Relaxed crystal structures

YBi7Zn16V8O48 (P1), relaxed in r2SCAN:
{"group": "P1", "cell": {"a": 10.431, "b": 10.485, "c": 10.65, "alpha": 97.46, "beta": 114.51, "gamma": 96.84}, "sites": [["Y", "1a", 0.8552, 0.2522, 0.9148], ["Bi", "1a", 0.6316, 0.7444, 0.5903], ["Bi", "1a", 0.1225, 0.7588, 0.6639], ["Bi", "1a", 0.8816, 0.2456, 0.3422], ["Bi", "1a", 0.3705, 0.256, 0.4103], ["Bi", "1a", 0.1274, 0.7448, 0.0853], ["Bi", "1a", 0.62, 0.7523, 0.1611], ["Bi", "1a", 0.3739, 0.2439, 0.835], ["Zn", "1a", 0.7826, 0.7498, 0.9413], ["Zn", "1a", 0.7201, 0.2576, 0.5586], ["Zn", "1a", 0.9302, 0.5259, 0.7895], ["Zn", "1a", 0.5693, 0.4686, 0.7119], ["Zn", "1a", 0.0267, 0.2474, 0.6989], ["Zn", "1a", 0.9681, 0.7506, 0.3079], ["Zn", "1a", 0.1815, 0.0319, 0.5372], ["Zn", "1a", 0.8197, 0.9696, 0.4598], ["Zn", "1a", 0.2804, 0.7486, 0.44], ["Zn", "1a", 0.2117, 0.2526, 0.0549], ["Zn", "1a", 0.4308, 0.5305, 0.2915], ["Zn", "1a", 0.0738, 0.4689, 0.2082], ["Zn", "1a", 0.5312, 0.2474, 0.191], ["Zn", "1a", 0.4669, 0.7514, 0.807], ["Zn", "1a", 0.6848, 0.028, 0.0449], ["Zn", "1a", 0.3176, 0.9709, 0.9638], ["V", "1a", 0.7144, 0.4558, 0.0533], ["V", "1a", 0.7875, 0.5405, 0.4414], ["V", "1a", 0.9618, 0.9598, 0.8071], ["V", "1a", 0.0349, 0.0414, 0.1862], ["V", "1a", 0.2144, 0.4616, 0.561], ["V", "1a", 0.2857, 0.5402, 0.9416], ["V", "1a", 0.4646, 0.9603, 0.3105], ["V", "1a", 0.547, 0.0453, 0.6998], ["O", "1a", 0.1402, 0.6056, 0.8511], ["O", "1a", 0.36, 0.3961, 0.6543], ["O", "1a", 0.9221, 0.6402, 0.9415], ["O", "1a", 0.575, 0.3631, 0.5541], ["O", "1a", 0.7525, 0.6272, 0.1022], ["O", "1a", 0.7453, 0.3681, 0.3932], ["O", "1a", 0.8218, 0.8925, 0.8339], ["O", "1a", 0.6822, 0.1142, 0.6691], ["O", "1a", 0.8906, 0.3408, 0.7451], ["O", "1a", 0.6032, 0.6562, 0.756], ["O", "1a", 0.6783, 0.3965, 0.8797], ["O", "1a", 0.8314, 0.5929, 0.6155], ["O", "1a", 0.3958, 0.1051, 0.6113], ["O", "1a", 0.6108, 0.8964, 0.4032], ["O", "1a", 0.1683, 0.142, 0.689], ["O", "1a", 0.8264, 0.8576, 0.3053], ["O", "1a", -0.003, 0.128, 0.8536], ["O", "1a", 0.9925, 0.8694, 0.1383], ["O", "1a", 0.075, 0.3965, 0.5874], ["O", "1a", 0.9249, 0.6047, 0.4108], ["O", "1a", 0.1474, 0.8436, 0.4947], ["O", "1a", 0.8538, 0.1575, 0.5047], ["O", "1a", 0.9212, 0.9066, 0.6329], ["O", "1a", 0.0751, 0.0911, 0.3604], ["O", "1a", 0.6403, 0.6038, 0.3496], ["O", "1a", 0.8584, 0.388, 0.1403], ["O", "1a", 0.4228, 0.6435, 0.4439], ["O", "1a", 0.0705, 0.3535, 0.0558], ["O", "1a", 0.2571, 0.6341, 0.6105], ["O", "1a", 0.2429, 0.3679, 0.8913], ["O", "1a", 0.3263, 0.8963, 0.3399], ["O", "1a", 0.1771, 0.1031, 0.163], ["O", "1a", 0.3961, 0.3425, 0.245], ["O", "1a", 0.1019, 0.6572, 0.2535], ["O", "1a", 0.1734, 0.4102, 0.3871], ["O", "1a", 0.3287, 0.5913, 0.1158], ["O", "1a", 0.8914, 0.1093, 0.0893], ["O", "1a", 0.1093, 0.8957, 0.9006], ["O", "1a", 0.6749, 0.1404, 0.195], ["O", "1a", 0.3296, 0.8645, 0.8085], ["O", "1a", 0.5055, 0.1325, 0.358], ["O", "1a", 0.5064, 0.8742, 0.6528], ["O", "1a", 0.5771, 0.3917, 0.0833], ["O", "1a", 0.4245, 0.6058, 0.9136], ["O", "1a", 0.646, 0.8416, 0.9954], ["O", "1a", 0.3508, 0.159, 0.0055], ["O", "1a", 0.4224, 0.9072, 0.1364], ["O", "1a", 0.608, 0.1074, 0.8769]]}

Bi7Zn16GaV8O48 (P1), relaxed in r2SCAN:
{"group": "P1", "cell": {"a": 10.485, "b": 10.497, "c": 10.726, "alpha": 97.8, "beta": 115.35, "gamma": 97.01}, "sites": [["Ga", "1a", 0.8963, 0.254, 0.8699], ["Bi", "1a", 0.6337, 0.7459, 0.5945], ["Bi", "1a", 0.1232, 0.7555, 0.6602], ["Bi", "1a", 0.8766, 0.2433, 0.3316], ["Bi", "1a", 0.3717, 0.2567, 0.413], ["Bi", "1a", 0.1288, 0.7448, 0.0895], ["Bi", "1a", 0.6213, 0.7518, 0.1628], ["Bi", "1a", 0.3774, 0.2465, 0.8429], ["Zn", "1a", 0.7845, 0.75, 0.947], ["Zn", "1a", 0.7213, 0.2652, 0.5463], ["Zn", "1a", 0.9298, 0.5319, 0.7885], ["Zn", "1a", 0.575, 0.4675, 0.7182], ["Zn", "1a", 0.0377, 0.2497, 0.6803], ["Zn", "1a", 0.9669, 0.7498, 0.3041], ["Zn", "1a", 0.196, 0.0295, 0.5385], ["Zn", "1a", 0.8225, 0.9705, 0.463], ["Zn", "1a", 0.2778, 0.7436, 0.4365], ["Zn", "1a", 0.2019, 0.2436, 0.0527], ["Zn", "1a", 0.4271, 0.5306, 0.29], ["Zn", "1a", 0.0529, 0.4606, 0.1948], ["Zn", "1a", 0.5264, 0.2517, 0.19], ["Zn", "1a", 0.4675, 0.7445, 0.8102], ["Zn", "1a", 0.6771, 0.0266, 0.0457], ["Zn", "1a", 0.3252, 0.9698, 0.9638], ["V", "1a", 0.7122, 0.4553, 0.0606], ["V", "1a", 0.7863, 0.5425, 0.4401], ["V", "1a", 0.9672, 0.9583, 0.8098], ["V", "1a", 0.0327, 0.0383, 0.1912], ["V", "1a", 0.2153, 0.4604, 0.5512], ["V", "1a", 0.2809, 0.5376, 0.9387], ["V", "1a", 0.4667, 0.961, 0.3156], ["V", "1a", 0.5538, 0.0544, 0.7206], ["O", "1a", 0.1389, 0.6056, 0.8459], ["O", "1a", 0.361, 0.3958, 0.6425], ["O", "1a", 0.9215, 0.6395, 0.9415], ["O", "1a", 0.5798, 0.3654, 0.5573], ["O", "1a", 0.7538, 0.6291, 0.1078], ["O", "1a", 0.7467, 0.3693, 0.3929], ["O", "1a", 0.833, 0.8925, 0.8424], ["O", "1a", 0.7163, 0.1439, 0.7455], ["O", "1a", 0.8995, 0.3454, 0.7343], ["O", "1a", 0.6034, 0.657, 0.7576], ["O", "1a", 0.6739, 0.401, 0.8889], ["O", "1a", 0.8313, 0.5947, 0.6142], ["O", "1a", 0.4105, 0.11, 0.6085], ["O", "1a", 0.613, 0.8989, 0.411], ["O", "1a", 0.1755, 0.136, 0.6866], ["O", "1a", 0.8281, 0.8596, 0.3089], ["O", "1a", 0.0097, 0.131, 0.8515], ["O", "1a", 0.9923, 0.8643, 0.1443], ["O", "1a", 0.0774, 0.3941, 0.5788], ["O", "1a", 0.9237, 0.6102, 0.4132], ["O", "1a", 0.1519, 0.8411, 0.4937], ["O", "1a", 0.8519, 0.1579, 0.5041], ["O", "1a", 0.917, 0.9028, 0.6346], ["O", "1a", 0.0875, 0.0925, 0.3673], ["O", "1a", 0.6371, 0.6032, 0.3481], ["O", "1a", 0.8549, 0.3966, 0.1682], ["O", "1a", 0.4239, 0.6453, 0.4443], ["O", "1a", 0.0441, 0.342, 0.0385], ["O", "1a", 0.2575, 0.6328, 0.606], ["O", "1a", 0.2326, 0.3654, 0.886], ["O", "1a", 0.3262, 0.8944, 0.3393], ["O", "1a", 0.1677, 0.1025, 0.1581], ["O", "1a", 0.3884, 0.3411, 0.242], ["O", "1a", 0.0998, 0.6513, 0.2489], ["O", "1a", 0.1707, 0.4099, 0.3764], ["O", "1a", 0.3205, 0.5875, 0.1127], ["O", "1a", 0.884, 0.1008, 0.1069], ["O", "1a", 0.1146, 0.895, 0.8993], ["O", "1a", 0.6653, 0.1418, 0.1935], ["O", "1a", 0.3312, 0.8545, 0.8116], ["O", "1a", 0.5107, 0.1339, 0.3689], ["O", "1a", 0.5227, 0.8864, 0.6602], ["O", "1a", 0.5695, 0.3941, 0.0846], ["O", "1a", 0.4223, 0.5996, 0.9142], ["O", "1a", 0.6464, 0.8391, 0.9981], ["O", "1a", 0.3474, 0.1581, 0.0039], ["O", "1a", 0.4245, 0.9103, 0.1414], ["O", "1a", 0.5491, 0.0851, 0.8774]]}

LaBi7Zn16V8O48 (P1), relaxed in r2SCAN:
{"group": "P1", "cell": {"a": 10.477, "b": 10.51, "c": 10.701, "alpha": 97.54, "beta": 114.63, "gamma": 97.06}, "sites": [["La", "1a", 0.8525, 0.2507, 0.9151], ["Bi", "1a", 0.6296, 0.7441, 0.5884], ["Bi", "1a", 0.1238, 0.7566, 0.6632], ["Bi", "1a", 0.8797, 0.2447, 0.3412], ["Bi", "1a", 0.3715, 0.2554, 0.4111], ["Bi", "1a", 0.1264, 0.7429, 0.0859], ["Bi", "1a", 0.6211, 0.7545, 0.1623], ["Bi", "1a", 0.374, 0.2444, 0.8361], ["Zn", "1a", 0.7836, 0.7524, 0.9401], ["Zn", "1a", 0.7191, 0.2569, 0.5553], ["Zn", "1a", 0.9306, 0.5277, 0.787], ["Zn", "1a", 0.5679, 0.4704, 0.7117], ["Zn", "1a", 0.0283, 0.2485, 0.6954], ["Zn", "1a", 0.9676, 0.7501, 0.3078], ["Zn", "1a", 0.1804, 0.0297, 0.5388], ["Zn", "1a", 0.8208, 0.9684, 0.4616], ["Zn", "1a", 0.2818, 0.7489, 0.4407], ["Zn", "1a", 0.214, 0.2504, 0.0564], ["Zn", "1a", 0.4305, 0.5294, 0.2895], ["Zn", "1a", 0.0756, 0.4694, 0.2121], ["Zn", "1a", 0.5308, 0.2484, 0.1914], ["Zn", "1a", 0.4669, 0.7503, 0.8075], ["Zn", "1a", 0.6799, 0.0269, 0.0437], ["Zn", "1a", 0.3181, 0.97, 0.9631], ["V", "1a", 0.7125, 0.4604, 0.0584], ["V", "1a", 0.7869, 0.5409, 0.4414], ["V", "1a", 0.966, 0.9585, 0.8072], ["V", "1a", 0.0353, 0.0388, 0.1902], ["V", "1a", 0.2153, 0.4606, 0.5611], ["V", "1a", 0.2868, 0.5406, 0.9422], ["V", "1a", 0.465, 0.96, 0.3101], ["V", "1a", 0.5401, 0.0409, 0.6941], ["O", "1a", 0.1411, 0.6046, 0.8521], ["O", "1a", 0.36, 0.3957, 0.6547], ["O", "1a", 0.9205, 0.6396, 0.9395], ["O", "1a", 0.5757, 0.3618, 0.5573], ["O", "1a", 0.7544, 0.6314, 0.107], ["O", "1a", 0.7463, 0.3681, 0.3945], ["O", "1a", 0.8251, 0.8974, 0.8361], ["O", "1a", 0.674, 0.1095, 0.662], ["O", "1a", 0.8924, 0.3425, 0.7375], ["O", "1a", 0.6036, 0.6581, 0.7553], ["O", "1a", 0.6694, 0.4036, 0.8839], ["O", "1a", 0.8306, 0.5944, 0.6147], ["O", "1a", 0.3921, 0.1034, 0.6083], ["O", "1a", 0.6107, 0.896, 0.4014], ["O", "1a", 0.1694, 0.1433, 0.6884], ["O", "1a", 0.8278, 0.859, 0.3066], ["O", "1a", 0.0083, 0.1263, 0.8526], ["O", "1a", 0.9931, 0.8667, 0.1399], ["O", "1a", 0.0756, 0.3958, 0.5864], ["O", "1a", 0.924, 0.6055, 0.4116], ["O", "1a", 0.1476, 0.8419, 0.4951], ["O", "1a", 0.8528, 0.156, 0.5027], ["O", "1a", 0.923, 0.9046, 0.6329], ["O", "1a", 0.0792, 0.09, 0.3639], ["O", "1a", 0.6403, 0.6037, 0.3499], ["O", "1a", 0.8578, 0.3938, 0.1436], ["O", "1a", 0.4223, 0.6415, 0.4422], ["O", "1a", 0.0799, 0.3566, 0.0629], ["O", "1a", 0.258, 0.6332, 0.6104], ["O", "1a", 0.2448, 0.3685, 0.8917], ["O", "1a", 0.3272, 0.895, 0.3388], ["O", "1a", 0.1737, 0.1026, 0.1626], ["O", "1a", 0.3982, 0.3415, 0.2469], ["O", "1a", 0.1022, 0.6572, 0.2546], ["O", "1a", 0.1741, 0.4087, 0.3879], ["O", "1a", 0.3313, 0.5922, 0.116], ["O", "1a", 0.8896, 0.1046, 0.0995], ["O", "1a", 0.1107, 0.8922, 0.9002], ["O", "1a", 0.6723, 0.1422, 0.1926], ["O", "1a", 0.3303, 0.8637, 0.8084], ["O", "1a", 0.5058, 0.1322, 0.3588], ["O", "1a", 0.4994, 0.8698, 0.6456], ["O", "1a", 0.5767, 0.3957, 0.0892], ["O", "1a", 0.4247, 0.6066, 0.9137], ["O", "1a", 0.6462, 0.841, 0.9951], ["O", "1a", 0.351, 0.1583, 0.0052], ["O", "1a", 0.4225, 0.9083, 0.1363], ["O", "1a", 0.6008, 0.0997, 0.8714]]}
